Relaxed structures: F-43m ZnS(110) on Pm-3m Rb3AuO(110)

6 cells of ZnS(110) on 3 of Rb3AuO(110), with [1-11] along [1-11]; the film is strained by +1.7% and +1.7% in the plane and −1.2% along its normal. The learned potential PET-MAD placed the film on the substrate, for up to three pairs of terminations. DFT then relaxed up to 6 Å on each side of the interface, with the rest of the substrate held and the rest of the film rigid, and the same atoms of each slab alone.

The interface (18 Au, 18 O, 54 Rb, 60 S and 60 Zn atoms), relaxed in r2SCAN+rVV10:
210
Lattice="5.4624 7.7249 0 -10.9247 7.7249 0 0 0 56" pbc="T T F"
Rb -2.729 2.153 7.104
Rb -8.191 9.878 7.104
Rb -2.729 9.878 7.104
Rb -5.46 7.263 8.515
Rb 0.003 7.264 8.515
Rb -5.46 14.988 8.515
O -8.199 7.844 8.566
O -2.737 7.844 8.566
O 2.725 7.844 8.566
Au -0.001 3.554 8.864
Au -5.463 11.279 8.864
Au -0.001 11.279 8.864
Rb -2.731 5.566 10.28
Rb 2.731 5.566 10.28
Rb -2.731 13.291 10.28
Rb -8.19 9.386 10.783
Rb -2.727 9.386 10.783
Rb 2.735 9.386 10.783
Au 0 0 12.441
Rb -5.462 3.863 12.441
O -2.731 3.862 12.441
Rb 0 3.862 12.441
O 2.731 3.862 12.441
Au -5.462 7.725 12.441
Au 0 7.725 12.441
Rb -5.462 11.587 12.441
O -2.731 11.587 12.441
Rb -2.731 1.931 14.372
Rb -8.193 5.794 14.372
Rb -2.731 5.794 14.372
Rb 2.731 5.794 14.372
Rb -8.193 9.656 14.372
Rb -2.731 9.656 14.372
Rb 0 0 16.303
Au -5.462 3.863 16.303
Au 0 3.862 16.303
O -8.194 7.725 16.303
Rb -5.462 7.725 16.303
O -2.731 7.725 16.303
Rb 0 7.725 16.303
O 2.731 7.725 16.303
Au -5.462 11.587 16.303
Rb -2.731 1.931 18.234
Rb -8.193 5.794 18.234
Rb -2.731 5.794 18.234
Rb 2.731 5.794 18.234
Rb -8.193 9.656 18.234
Rb -2.731 9.656 18.234
Au 0 0 20.166
Rb -5.462 3.863 20.166
O -2.731 3.862 20.166
Rb 0 3.862 20.166
O 2.731 3.862 20.166
Au -5.462 7.725 20.166
Au 0 7.725 20.166
Rb -5.462 11.587 20.166
O -2.731 11.587 20.166
Rb -2.731 1.931 22.097
Rb -8.193 5.794 22.097
Rb -2.731 5.794 22.097
Rb 2.731 5.794 22.097
Rb -8.193 9.656 22.097
Rb -2.731 9.656 22.097
Rb 0 0 24.028
Au -5.462 3.863 24.028
Au 0 3.862 24.028
O -8.194 7.725 24.028
Rb -5.462 7.725 24.028
O -2.731 7.725 24.028
Rb 0 7.725 24.028
O 2.731 7.725 24.028
Au -5.462 11.587 24.028
Rb 2.73 5.441 25.643
Rb -2.666 5.543 25.748
Rb -2.744 13.275 25.776
Rb -2.828 9.512 26.226
Rb 2.821 9.544 26.207
Rb -8.229 9.412 26.306
Au -0.065 7.785 27.419
Au -5.514 7.395 27.644
Au -5.421 15.08 27.583
O 2.649 3.982 27.887
O -2.777 11.656 27.891
O -2.582 4.023 27.965
Rb 0.076 11.275 28.286
Rb -5.576 11.149 28.383
Rb 0.065 3.221 28.567
Rb 2.494 6.329 28.938
Rb -2.564 6.273 29.224
Rb -8.158 5.855 29.482
S -3.69 4.631 31.85
S -0.009 5.883 31.782
S -9.146 8.552 31.777
S -5.483 9.847 31.772
S -1.821 11.103 31.796
S 3.611 7.213 31.877
Zn -1.505 4.242 32.317
Zn -6.958 8.211 32.306
Zn -3.311 9.464 32.288
Zn 2.159 5.542 32.408
Zn 0.322 10.714 32.398
Zn -5.127 14.639 32.379
Zn 1.361 2.017 33.732
Zn -4.117 5.909 33.741
Zn -0.471 7.152 33.702
Zn -5.898 11.042 33.724
Zn -2.254 12.336 33.729
S -0.907 2.639 33.817
S 2.751 3.906 33.846
S -6.378 6.547 33.775
S -2.727 7.81 33.766
Zn 3.175 8.469 33.775
S 0.908 9.056 33.823
S -4.527 12.954 33.795
S -0.004 5.881 35.647
Zn -1.376 3.972 35.709
S -3.646 4.598 35.657
Zn 2.266 5.258 35.718
S 3.65 7.158 35.674
Zn -6.828 7.836 35.702
S -9.101 8.453 35.66
Zn -3.181 9.113 35.694
S -5.448 9.746 35.652
Zn 0.447 10.408 35.712
S -1.817 11.036 35.654
Zn -5.002 14.264 35.706
Zn 1.366 2.026 37.555
S -0.902 2.646 37.555
S 2.74 3.933 37.555
Zn -4.096 5.888 37.555
S -6.364 6.508 37.555
Zn -0.454 7.176 37.555
S -2.723 7.796 37.555
Zn 3.187 8.463 37.555
S 0.919 9.083 37.555
Zn -5.917 11.038 37.555
Zn -2.275 12.325 37.555
S -4.543 12.946 37.555
Zn -1.365 3.957 39.432
S -3.633 4.577 39.432
Zn 2.277 5.244 39.432
S 0.008 5.864 39.432
S 3.65 7.152 39.432
Zn -6.827 7.819 39.432
S -9.095 8.439 39.432
Zn -3.186 9.107 39.432
S -5.454 9.727 39.432
Zn 0.456 10.394 39.432
S -1.812 11.014 39.432
Zn -5.006 14.257 39.432
Zn 1.366 2.026 41.308
S -0.902 2.646 41.308
S 2.74 3.933 41.308
Zn -4.096 5.888 41.308
S -6.364 6.508 41.308
Zn -0.454 7.176 41.308
S -2.723 7.796 41.308
Zn 3.187 8.463 41.308
S 0.919 9.083 41.308
Zn -5.917 11.038 41.308
Zn -2.275 12.325 41.308
S -4.543 12.946 41.308
Zn -1.365 3.957 43.185
S -3.633 4.577 43.185
Zn 2.277 5.244 43.185
S 0.008 5.864 43.185
S 3.65 7.152 43.185
Zn -6.827 7.819 43.185
S -9.095 8.439 43.185
Zn -3.186 9.107 43.185
S -5.454 9.727 43.185
Zn 0.456 10.394 43.185
S -1.812 11.014 43.185
Zn -5.006 14.257 43.185
Zn 1.363 2.033 45.035
Zn -4.099 5.895 45.035
Zn -0.458 7.183 45.035
Zn 3.184 8.47 45.035
Zn -5.92 11.045 45.035
Zn -2.279 12.333 45.035
S -0.908 2.661 45.078
S 2.733 3.948 45.078
S -6.371 6.523 45.078
S -2.729 7.811 45.078
S 0.913 9.098 45.078
S -4.55 12.96 45.078
S -3.636 4.579 46.928
S 0.006 5.867 46.928
S 3.647 7.154 46.928
S -9.098 8.441 46.928
S -5.457 9.729 46.928
S -1.815 11.017 46.928
Zn -1.367 3.959 47.01
Zn 2.274 5.247 47.01
Zn -6.829 7.822 47.01
Zn -3.188 9.109 47.01
Zn 0.454 10.397 47.01
Zn -5.009 14.259 47.01
Zn 1.231 2.387 48.362
Zn -4.231 6.249 48.362
Zn -0.59 7.537 48.362
Zn 3.052 8.824 48.362
Zn -6.052 11.399 48.362
Zn -2.41 12.687 48.362
S -0.933 2.718 48.909
S 2.708 4.006 48.909
S -6.396 6.581 48.909
S -2.754 7.868 48.909
S 0.887 9.156 48.909
S -4.575 13.018 48.909

The strained slab of F-43m ZnS(110) alone (60 S and 60 Zn atoms), relaxed in r2SCAN+rVV10:
120
Lattice="5.4624 7.7249 0 -10.9247 7.7249 0 0 0 30.24" pbc="T T F"
S -3.653 4.654 6.582
S -0.011 5.944 6.58
S 3.63 7.227 6.581
S -9.117 8.518 6.581
S -5.476 9.803 6.582
S -1.831 11.091 6.583
Zn -1.488 4.326 7.129
Zn 2.152 5.611 7.128
Zn -6.954 8.187 7.129
Zn -3.311 9.475 7.128
Zn 0.333 10.761 7.129
Zn -5.131 14.623 7.127
Zn 1.376 2.033 8.481
Zn -4.086 5.896 8.481
Zn -0.445 7.183 8.48
Zn 3.197 8.469 8.48
Zn -5.909 11.046 8.481
Zn -2.265 12.334 8.481
S -0.893 2.652 8.566
S 2.748 3.94 8.565
S -6.355 6.516 8.568
S -2.713 7.803 8.565
S 0.929 9.089 8.566
S -4.534 12.952 8.566
S -3.628 4.599 10.414
S 0.013 5.886 10.415
S 3.654 7.173 10.415
S -9.091 8.46 10.415
S -5.449 9.748 10.415
S -1.807 11.036 10.415
Zn -1.357 3.972 10.455
Zn 2.284 5.259 10.455
Zn -6.819 7.834 10.455
Zn -3.179 9.121 10.455
Zn 0.464 10.409 10.455
Zn -5 14.271 10.455
Zn 1.379 2.028 12.306
S -0.889 2.648 12.306
S 2.752 3.936 12.306
Zn -4.083 5.891 12.306
S -6.352 6.511 12.306
Zn -0.442 7.178 12.306
S -2.71 7.798 12.306
Zn 3.2 8.466 12.306
S 0.932 9.086 12.306
Zn -5.904 11.041 12.306
Zn -2.262 12.328 12.306
S -4.531 12.948 12.306
Zn -1.352 3.96 14.183
S -3.62 4.58 14.183
Zn 2.29 5.247 14.183
S 0.021 5.867 14.183
S 3.663 7.155 14.183
Zn -6.814 7.822 14.183
S -9.083 8.442 14.183
Zn -3.173 9.11 14.183
S -5.441 9.73 14.183
Zn 0.469 10.397 14.183
S -1.8 11.017 14.183
Zn -4.994 14.259 14.183
Zn 1.379 2.028 16.06
S -0.889 2.648 16.059
S 2.752 3.936 16.059
Zn -4.083 5.891 16.06
S -6.352 6.511 16.059
Zn -0.442 7.178 16.06
S -2.71 7.798 16.059
Zn 3.2 8.466 16.06
S 0.932 9.086 16.059
Zn -5.904 11.041 16.06
Zn -2.262 12.328 16.06
S -4.531 12.948 16.059
Zn -1.352 3.96 17.936
S -3.62 4.58 17.936
Zn 2.29 5.247 17.936
S 0.021 5.867 17.936
S 3.663 7.155 17.936
Zn -6.814 7.822 17.936
S -9.083 8.442 17.936
Zn -3.173 9.11 17.936
S -5.441 9.73 17.936
Zn 0.469 10.397 17.936
S -1.8 11.017 17.936
Zn -4.994 14.259 17.936
Zn 1.376 2.036 19.787
S -0.895 2.663 19.829
S 2.746 3.951 19.829
Zn -4.087 5.898 19.787
S -6.358 6.526 19.829
Zn -0.445 7.185 19.787
S -2.716 7.813 19.829
Zn 3.196 8.473 19.787
S 0.925 9.101 19.829
Zn -5.907 11.048 19.787
Zn -2.266 12.335 19.787
S -4.537 12.963 19.829
S -3.623 4.582 21.679
S 0.018 5.869 21.679
S 3.66 7.157 21.679
S -9.086 8.444 21.679
S -5.444 9.732 21.679
S -1.803 11.019 21.679
Zn -1.354 3.962 21.761
Zn 2.287 5.25 21.761
Zn -6.817 7.825 21.761
Zn -3.175 9.112 21.761
Zn 0.467 10.4 21.761
Zn -4.996 14.262 21.761
Zn 1.244 2.389 23.114
Zn -4.218 6.252 23.114
Zn -0.577 7.539 23.114
Zn 3.065 8.827 23.114
Zn -6.039 11.402 23.114
Zn -2.398 12.689 23.114
S -0.921 2.721 23.66
S 2.721 4.008 23.66
S -6.383 6.583 23.66
S -2.741 7.871 23.66
S 0.9 9.158 23.66
S -4.562 13.021 23.66
